Relaxed structures from a DFT study of Hf on Ti's site at the top of the slip by 1/2[1-10] on (110) in TiN (Fm-3m)

They can include metastable forms and reference structures, such as a clean host or a free molecule. Learned potentials proposed many of the starting structures, and made any amorphous part.

A guest at one site (HfN60Ti59), relaxed in r2SCAN with the slip held:
120
Lattice="5.9855 -4.2324 0 5.9855 4.2324 0 0 -2.1162 22.8036" pbc="T T T"
Ti 4.489 -2.116 0.796
Ti 7.482 -2.116 0.794
N 1.496 0 0.794
N 4.489 0 0.794
N 7.482 0 0.794
N 10.475 0 0.794
Ti 4.489 2.116 0.796
Ti 7.482 2.116 0.794
Ti 5.986 -4.232 2.296
N 2.993 -2.116 2.288
N 5.985 -2.116 2.288
N 8.979 -2.116 2.288
Ti 2.992 0 2.296
Ti 5.985 0 2.296
Ti 8.978 0 2.296
N 5.985 2.116 2.288
Ti 4.489 -2.116 3.771
Ti 7.482 -2.115 3.767
N 1.496 0 3.779
N 4.49 0 3.778
N 7.482 0 3.778
N 10.474 0 3.778
Ti 4.49 2.116 3.771
Ti 7.482 2.115 3.767
Ti 5.984 -4.232 5.26
N 2.993 -2.116 5.273
N 5.985 -2.116 5.272
N 8.978 -2.116 5.272
Ti 2.994 0 5.26
Ti 5.986 0 5.265
Ti 8.978 0 5.265
N 5.985 2.116 5.273
Ti 4.489 -2.116 6.783
Ti 7.482 -2.12 6.768
N 1.496 0 6.755
N 4.49 0 6.757
N 7.482 0 6.761
N 10.474 0 6.757
Ti 4.489 2.116 6.783
Ti 7.482 2.12 6.767
Ti 5.98 -4.232 8.264
N 2.996 -2.119 8.28
N 5.982 -2.113 8.28
N 8.982 -2.113 8.28
Ti 2.999 0 8.264
Ti 5.978 0 8.264
Ti 8.986 0 8.264
N 5.982 2.113 8.28
N 1.496 0 9.617
Ti 4.49 -2.116 9.697
Ti 7.482 -2.061 9.654
N 4.483 0 9.715
N 7.482 0 9.697
N 10.481 0 9.715
Ti 4.489 2.116 9.697
Ti 7.482 2.062 9.654
Ti 4.462 -4.233 11.709
Hf 7.482 -4.233 11.672
N 4.489 -2.116 11.7
N 7.482 -2.079 11.684
N 10.475 -2.116 11.7
Ti 4.516 0 11.709
Ti 7.482 0 11.711
N 7.482 2.079 11.685
N 5.961 -4.232 13.147
Ti 3.004 -2.15 13.149
Ti 5.974 -2.083 13.149
Ti 8.99 -2.083 13.149
N 3.017 0 13.147
N 5.995 0 13.131
N 8.969 0 13.131
Ti 5.974 2.083 13.149
Ti 4.483 -4.233 14.627
N 1.496 -2.116 14.646
N 4.489 -2.116 14.648
N 7.482 -2.116 14.646
N 10.475 -2.116 14.648
Ti 4.496 0 14.627
Ti 7.482 -0.001 14.633
Ti 7.482 -4.232 14.667
N 5.983 -4.233 16.138
Ti 2.992 -2.113 16.141
Ti 5.986 -2.119 16.141
Ti 8.978 -2.119 16.141
N 2.995 0 16.138
N 5.988 0 16.14
N 8.975 0 16.14
Ti 5.986 2.119 16.141
Ti 4.492 -4.232 17.637
Ti 7.482 -4.233 17.645
N 1.496 -2.116 17.631
N 4.489 -2.116 17.632
N 7.482 -2.116 17.631
N 10.475 -2.116 17.632
Ti 4.486 0 17.637
Ti 7.482 0.001 17.646
N 5.985 -4.232 19.123
Ti 2.992 -2.117 19.115
Ti 5.986 -2.115 19.115
Ti 8.977 -2.115 19.115
N 2.994 0 19.123
N 5.984 0 19.122
N 8.98 0 19.122
Ti 5.986 2.115 19.115
Ti 4.487 -4.232 20.614
Ti 7.482 -4.232 20.613
N 1.496 -2.117 20.616
N 4.489 -2.116 20.615
N 7.482 -2.116 20.616
N 10.474 -2.116 20.615
Ti 4.491 0 20.614
Ti 7.482 0 20.615
N 5.985 -4.232 22.106
Ti 2.993 -2.116 22.106
Ti 5.986 -2.116 22.106
Ti 8.978 -2.116 22.106
N 2.993 0 22.106
N 5.985 0 22.107
N 8.979 0 22.107
Ti 5.985 2.116 22.106

A guest at one site (HfN60Ti59), relaxed in r2SCAN with the slip held:
120
Lattice="5.9855 -4.2324 0 5.9855 4.2324 0 0 -2.1162 22.8036" pbc="T T T"
Ti 4.489 -2.117 0.798
Ti 7.482 -2.117 0.798
N 1.497 0 0.798
N 4.489 0 0.798
N 7.482 0 0.798
N 10.474 0 0.798
Ti 4.49 2.116 0.798
Ti 7.481 2.116 0.798
Ti 5.985 -4.232 2.3
N 2.993 -2.116 2.292
N 5.985 -2.116 2.292
N 8.978 -2.116 2.292
Ti 2.993 0 2.3
Ti 5.985 0 2.3
Ti 8.978 0 2.3
N 5.985 2.116 2.293
Ti 4.489 -2.116 3.775
Ti 7.482 -2.116 3.775
N 1.496 0 3.783
N 4.489 0 3.783
N 7.482 0 3.783
N 10.475 0 3.783
Ti 4.488 2.116 3.774
Ti 7.482 2.116 3.774
Ti 5.985 -4.233 5.27
N 2.992 -2.116 5.278
N 5.985 -2.116 5.279
N 8.978 -2.116 5.278
Ti 2.992 0 5.268
Ti 5.985 0 5.271
Ti 8.979 0 5.268
N 5.985 2.116 5.277
Ti 4.489 -2.116 6.779
Ti 7.482 -2.116 6.779
N 1.495 0 6.766
N 4.49 0 6.765
N 7.481 0 6.765
N 10.476 0 6.766
Ti 4.489 2.116 6.779
Ti 7.482 2.116 6.779
Ti 5.985 -4.231 8.278
N 2.993 -2.116 8.283
N 5.985 -2.116 8.285
N 8.978 -2.116 8.283
Ti 2.993 0 8.27
Ti 5.985 -0.001 8.278
Ti 8.978 0 8.27
N 5.985 2.116 8.286
Ti 4.482 -2.116 9.68
Ti 7.489 -2.116 9.68
N 1.499 -0.002 9.698
N 4.487 0.001 9.698
N 7.484 0.001 9.698
N 10.472 -0.002 9.698
Ti 4.489 2.116 9.677
Ti 7.482 2.116 9.677
N 1.49 -2.116 11.682
N 4.425 -2.116 11.654
N 7.546 -2.116 11.654
N 10.481 -2.116 11.682
Ti 1.524 -0.036 11.687
Ti 4.461 0.035 11.687
Ti 7.51 0.035 11.687
Ti 10.447 -0.036 11.687
N 5.985 -4.269 13.095
Ti 2.965 -2.116 13.129
Hf 5.985 -2.116 13.096
Ti 9.006 -2.116 13.129
N 2.993 0 13.123
N 5.985 0.037 13.095
N 8.978 0 13.123
Ti 5.985 2.116 13.124
Ti 4.473 -4.254 14.634
Ti 7.498 -4.254 14.634
N 1.493 -2.116 14.641
N 10.478 -2.116 14.641
Ti 4.473 0.021 14.634
Ti 7.498 0.021 14.634
N 4.467 -2.116 14.662
N 7.504 -2.116 14.662
N 5.985 -4.235 16.131
Ti 2.988 -2.116 16.142
Ti 8.983 -2.116 16.142
N 2.993 0 16.138
N 5.985 0.002 16.131
N 8.978 0 16.138
Ti 5.985 2.116 16.141
Ti 5.985 -2.116 16.17
Ti 4.49 -4.231 17.64
Ti 7.481 -4.231 17.64
N 1.493 -2.116 17.635
N 4.487 -2.116 17.633
N 7.484 -2.116 17.633
N 10.478 -2.116 17.635
Ti 4.491 -0.001 17.64
Ti 7.48 -0.001 17.64
N 5.985 -4.232 19.122
Ti 2.996 -2.116 19.113
Ti 5.985 -2.116 19.119
Ti 8.975 -2.116 19.113
N 2.993 0 19.124
N 5.985 0 19.122
N 8.978 0 19.124
Ti 5.985 2.116 19.119
Ti 4.491 -4.233 20.617
Ti 7.48 -4.233 20.617
N 1.498 -2.116 20.617
N 4.488 -2.116 20.618
N 7.483 -2.116 20.618
N 10.473 -2.116 20.617
Ti 4.49 0.001 20.617
Ti 7.481 0.001 20.617
N 5.985 -4.233 22.11
Ti 2.992 -2.116 22.109
Ti 5.985 -2.117 22.11
Ti 8.979 -2.116 22.109
N 2.993 0 22.109
N 5.985 0 22.109
N 8.978 0 22.109
Ti 5.985 2.117 22.11

A guest at one site (HfN60Ti59), relaxed in r2SCAN with the slip held:
120
Lattice="5.9855 -4.2324 0 5.9855 4.2324 0 0 -2.1162 22.8036" pbc="T T T"
Ti 4.488 -2.116 0.802
Ti 7.482 -2.116 0.801
N 1.496 0 0.801
N 4.489 0 0.801
N 7.482 0.001 0.801
N 10.475 0 0.801
Ti 4.49 2.116 0.802
Ti 7.482 2.116 0.802
Ti 5.986 -4.232 2.303
N 2.993 -2.116 2.296
N 5.985 -2.116 2.296
N 8.978 -2.116 2.296
Ti 2.993 0 2.303
Ti 5.986 0 2.303
Ti 8.978 0 2.303
N 5.985 2.116 2.296
Ti 4.489 -2.116 3.779
Ti 7.482 -2.116 3.778
N 1.496 0 3.786
N 4.489 0 3.786
N 7.482 0 3.786
N 10.475 0 3.786
Ti 4.489 2.116 3.779
Ti 7.482 2.116 3.777
Ti 5.986 -4.232 5.273
N 2.992 -2.116 5.281
N 5.986 -2.116 5.281
N 8.978 -2.116 5.281
Ti 2.993 0 5.273
Ti 5.986 0 5.273
Ti 8.978 0 5.273
N 5.986 2.116 5.281
Ti 4.489 -2.116 6.781
Ti 7.482 -2.117 6.782
N 1.496 0 6.767
N 4.489 0 6.768
N 7.482 0 6.768
N 10.475 0 6.768
Ti 4.489 2.116 6.781
Ti 7.482 2.117 6.782
Ti 5.985 -4.232 8.275
N 2.992 -2.117 8.288
N 5.986 -2.116 8.288
N 8.978 -2.116 8.288
Ti 2.993 0 8.275
Ti 5.985 0 8.276
Ti 8.978 0 8.276
N 5.986 2.116 8.288
Ti 4.489 -2.116 9.681
Ti 7.482 -2.11 9.685
N 1.496 0 9.695
N 4.49 0 9.693
N 7.482 0 9.701
N 10.474 0 9.693
Ti 4.489 2.116 9.681
Ti 7.482 2.111 9.685
Ti 4.484 -4.233 11.687
Ti 7.482 -4.233 11.669
N 1.496 -2.115 11.679
N 4.489 -2.116 11.673
N 7.482 -2.116 11.679
N 10.475 -2.116 11.673
Ti 4.494 0 11.687
Ti 7.482 0 11.699
N 5.962 -4.232 13.072
Ti 3.006 -2.14 13.092
Ti 5.972 -2.093 13.092
Ti 8.992 -2.093 13.092
N 3.017 0 13.072
N 5.989 0 13.095
N 8.975 0 13.095
Ti 5.972 2.093 13.092
Ti 4.461 -4.233 14.604
Hf 7.482 -4.232 14.633
N 1.496 -2.154 14.631
N 4.489 -2.116 14.628
N 7.482 -2.078 14.631
N 10.475 -2.116 14.628
Ti 4.517 0 14.604
Ti 7.482 0 14.612
N 5.989 0 16.129
N 8.974 0 16.129
N 5.955 -4.233 16.16
Ti 3.011 -2.148 16.153
Ti 5.967 -2.084 16.153
Ti 8.996 -2.084 16.153
N 3.023 0 16.16
Ti 5.967 2.084 16.153
Ti 4.49 -4.232 17.637
N 1.496 -2.116 17.631
N 4.489 -2.116 17.639
N 7.482 -2.116 17.631
N 10.474 -2.116 17.639
Ti 4.488 0 17.637
Ti 7.482 0 17.646
Ti 7.482 -4.233 17.676
N 5.983 -4.232 19.13
Ti 2.993 -2.116 19.118
Ti 5.985 -2.116 19.118
Ti 8.978 -2.116 19.118
N 2.996 0 19.13
N 5.988 0 19.13
N 8.975 0 19.13
Ti 5.985 2.117 19.118
Ti 4.491 -4.232 20.619
Ti 7.482 -4.233 20.626
N 1.496 -2.117 20.621
N 4.489 -2.116 20.623
N 7.482 -2.115 20.621
N 10.475 -2.116 20.623
Ti 4.487 0 20.619
Ti 7.482 0 20.628
N 5.984 -4.232 22.114
Ti 2.992 -2.117 22.114
Ti 5.986 -2.116 22.114
Ti 8.977 -2.116 22.114
N 2.994 0 22.114
N 5.984 0 22.114
N 8.979 0 22.114
Ti 5.986 2.116 22.114

A guest at one site (HfN60Ti59), relaxed in r2SCAN with the slip held:
120
Lattice="5.9855 -4.2324 0 5.9855 4.2324 0 0 -2.1162 22.8036" pbc="T T T"
Ti 4.49 -2.116 0.81
Ti 7.482 -2.116 0.848
N 1.496 0.001 0.809
N 4.489 0 0.817
N 7.482 0 0.809
N 10.474 0 0.817
Ti 4.488 2.116 0.81
Ti 7.482 2.116 0.811
Ti 5.985 -4.232 2.315
N 2.989 -2.116 2.312
N 5.983 -2.116 2.312
N 8.981 -2.116 2.312
Ti 2.993 0 2.315
Ti 5.985 0 2.315
Ti 8.979 0 2.315
N 5.99 2.116 2.312
Ti 4.493 -2.116 3.789
Ti 7.482 -2.117 3.795
N 1.496 0 3.799
N 4.489 0 3.801
N 7.482 0 3.799
N 10.475 0 3.801
Ti 4.485 2.116 3.789
Ti 7.482 2.117 3.799
Ti 5.986 -4.233 5.287
N 2.994 -2.116 5.295
N 5.985 -2.116 5.296
N 8.979 -2.116 5.296
Ti 2.992 -0.001 5.287
Ti 5.986 0.001 5.287
Ti 8.977 0.001 5.287
N 5.984 2.116 5.295
Ti 4.488 -2.116 6.796
Ti 7.482 -2.116 6.795
N 1.496 -0.001 6.782
N 4.489 0 6.782
N 7.482 0 6.782
N 10.475 0 6.782
Ti 4.49 2.116 6.796
Ti 7.482 2.116 6.796
Ti 5.985 -4.232 8.29
N 2.993 -2.116 8.303
N 5.985 -2.116 8.302
N 8.978 -2.116 8.302
Ti 2.993 0 8.29
Ti 5.986 0 8.289
Ti 8.978 0 8.289
N 5.985 2.116 8.303
Ti 4.489 -2.116 9.697
Ti 7.482 -2.116 9.695
N 1.496 0 9.712
N 4.489 0 9.712
N 7.482 0 9.712
N 10.474 0 9.712
Ti 4.489 2.116 9.697
Ti 7.482 2.116 9.695
Ti 4.488 -4.233 11.704
Ti 7.482 -4.232 11.703
N 1.496 -2.116 11.686
N 4.489 -2.116 11.687
N 7.482 -2.116 11.687
N 10.474 -2.116 11.687
Ti 4.49 0 11.704
Ti 7.482 -0.001 11.702
N 5.985 -4.232 13.096
Ti 2.992 -2.118 13.108
Ti 5.986 -2.115 13.108
Ti 8.978 -2.115 13.108
N 2.993 0 13.096
N 5.985 0 13.098
N 8.979 0 13.098
Ti 5.986 2.115 13.108
Ti 4.491 -4.233 14.605
Ti 7.482 -4.232 14.598
N 1.496 -2.116 14.619
N 4.489 -2.116 14.616
N 7.482 -2.116 14.619
N 10.475 -2.116 14.616
Ti 4.488 0 14.605
Ti 7.482 0 14.596
N 5.984 -4.233 16.102
Ti 2.994 -2.115 16.116
Ti 5.984 -2.117 16.115
Ti 8.98 -2.117 16.115
N 2.995 0 16.102
N 5.989 0 16.102
N 8.974 0 16.102
Ti 5.984 2.117 16.116
Ti 4.487 -4.232 17.613
Ti 7.482 -4.232 17.575
N 1.496 -2.117 17.605
N 4.489 -2.116 17.596
N 7.482 -2.115 17.605
N 10.475 -2.116 17.596
Ti 4.491 0 17.613
Ti 7.482 0 17.611
N 5.959 -4.232 19.075
Ti 3.012 -2.143 19.079
Ti 5.966 -2.09 19.079
Ti 8.998 -2.09 19.079
N 3.019 0 19.075
N 5.989 0 19.101
N 8.974 0 19.101
Ti 5.966 2.09 19.079
Ti 4.455 -4.232 20.609
Hf 7.482 -4.232 20.611
N 1.496 -2.154 20.61
N 4.489 -2.116 20.61
N 7.482 -2.079 20.61
N 10.475 -2.116 20.61
Ti 4.523 0 20.609
Ti 7.482 0 20.608
N 5.957 -4.232 22.142
Ti 3.012 -2.149 22.13
Ti 5.966 -2.083 22.13
Ti 8.998 -2.083 22.13
N 3.021 0 22.142
N 5.99 0 22.117
N 8.974 0 22.117
Ti 5.966 2.083 22.13

A guest at one site (HfN60Ti59), relaxed in r2SCAN with the slip held:
120
Lattice="5.9855 -4.2324 0 5.9855 4.2324 0 0 -2.1162 22.8036" pbc="T T T"
Ti 4.468 -2.146 0.822
Ti 7.503 -2.146 0.822
N 1.493 0 0.808
N 4.462 0 0.833
N 7.509 0 0.833
N 10.478 0 0.808
Ti 4.468 2.146 0.822
Ti 7.503 2.146 0.822
Ti 5.985 -4.233 2.313
N 2.993 -2.116 2.315
N 5.985 -2.117 2.306
N 8.978 -2.116 2.315
Ti 2.992 0 2.314
Ti 8.979 0 2.314
N 5.985 2.117 2.306
Ti 5.985 0 2.353
Ti 4.489 -2.115 3.792
Ti 7.482 -2.115 3.792
N 1.492 0 3.805
N 4.486 0 3.806
N 7.485 0 3.806
N 10.479 0 3.805
Ti 4.488 2.115 3.792
Ti 7.483 2.115 3.792
Ti 5.985 -4.232 5.295
N 2.993 -2.116 5.299
N 5.985 -2.117 5.296
N 8.978 -2.116 5.299
Ti 2.996 0 5.288
Ti 5.985 -0.001 5.293
Ti 8.975 0 5.288
N 5.985 2.117 5.296
Ti 4.49 -2.117 6.8
Ti 7.481 -2.117 6.8
N 1.498 0 6.785
N 4.488 0 6.786
N 7.483 0 6.786
N 10.473 0 6.785
Ti 4.49 2.117 6.8
Ti 7.481 2.117 6.8
Ti 5.985 -4.232 8.293
N 2.993 -2.116 8.306
N 5.985 -2.116 8.305
N 8.978 -2.116 8.306
Ti 2.992 0 8.293
Ti 5.985 0 8.292
Ti 8.979 0 8.293
N 5.985 2.116 8.305
Ti 4.49 -2.116 9.7
Ti 7.481 -2.116 9.7
N 1.496 0 9.716
N 4.489 0 9.715
N 7.482 0 9.715
N 10.474 0 9.716
Ti 4.49 2.116 9.7
Ti 7.481 2.116 9.7
Ti 4.49 -4.232 11.706
Ti 7.481 -4.232 11.706
N 1.496 -2.116 11.69
N 4.489 -2.116 11.691
N 7.482 -2.116 11.691
N 10.474 -2.116 11.69
Ti 4.49 0 11.706
Ti 7.481 0 11.706
N 5.985 -4.232 13.101
Ti 2.992 -2.116 13.113
Ti 5.985 -2.116 13.114
Ti 8.979 -2.116 13.113
N 2.993 0 13.1
N 5.985 0 13.101
N 8.978 0 13.1
Ti 5.985 2.116 13.113
Ti 4.49 -4.233 14.606
Ti 7.481 -4.233 14.606
N 1.498 -2.116 14.621
N 4.488 -2.116 14.62
N 7.483 -2.116 14.62
N 10.473 -2.116 14.621
Ti 4.49 0.001 14.606
Ti 7.481 0.001 14.606
N 5.985 -4.234 16.11
Ti 2.996 -2.116 16.118
Ti 5.985 -2.116 16.112
Ti 8.975 -2.116 16.118
N 2.993 0 16.107
N 5.985 0.001 16.11
N 8.978 0 16.107
Ti 5.985 2.116 16.111
Ti 4.488 -4.231 17.614
Ti 7.483 -4.231 17.614
N 1.492 -2.116 17.601
N 4.486 -2.116 17.6
N 7.485 -2.116 17.6
N 10.479 -2.116 17.601
Ti 4.489 -0.002 17.614
Ti 7.482 -0.002 17.614
N 5.985 -4.233 19.1
Ti 2.992 -2.116 19.092
Ti 5.985 -2.116 19.053
Ti 8.979 -2.116 19.092
N 2.993 0 19.091
N 5.985 0 19.1
N 8.978 0 19.091
Ti 5.985 2.116 19.093
Ti 4.468 -4.262 20.584
Ti 7.503 -4.262 20.584
N 1.493 -2.116 20.598
N 4.462 -2.116 20.573
N 7.509 -2.116 20.573
N 10.478 -2.116 20.598
Ti 4.468 0.03 20.584
Ti 7.503 0.03 20.584
N 5.985 -4.269 22.104
Ti 2.958 -2.116 22.105
Hf 5.985 -2.116 22.105
Ti 9.013 -2.116 22.105
N 2.993 0 22.105
N 5.985 0.036 22.105
N 8.978 0 22.105
Ti 5.985 2.116 22.105
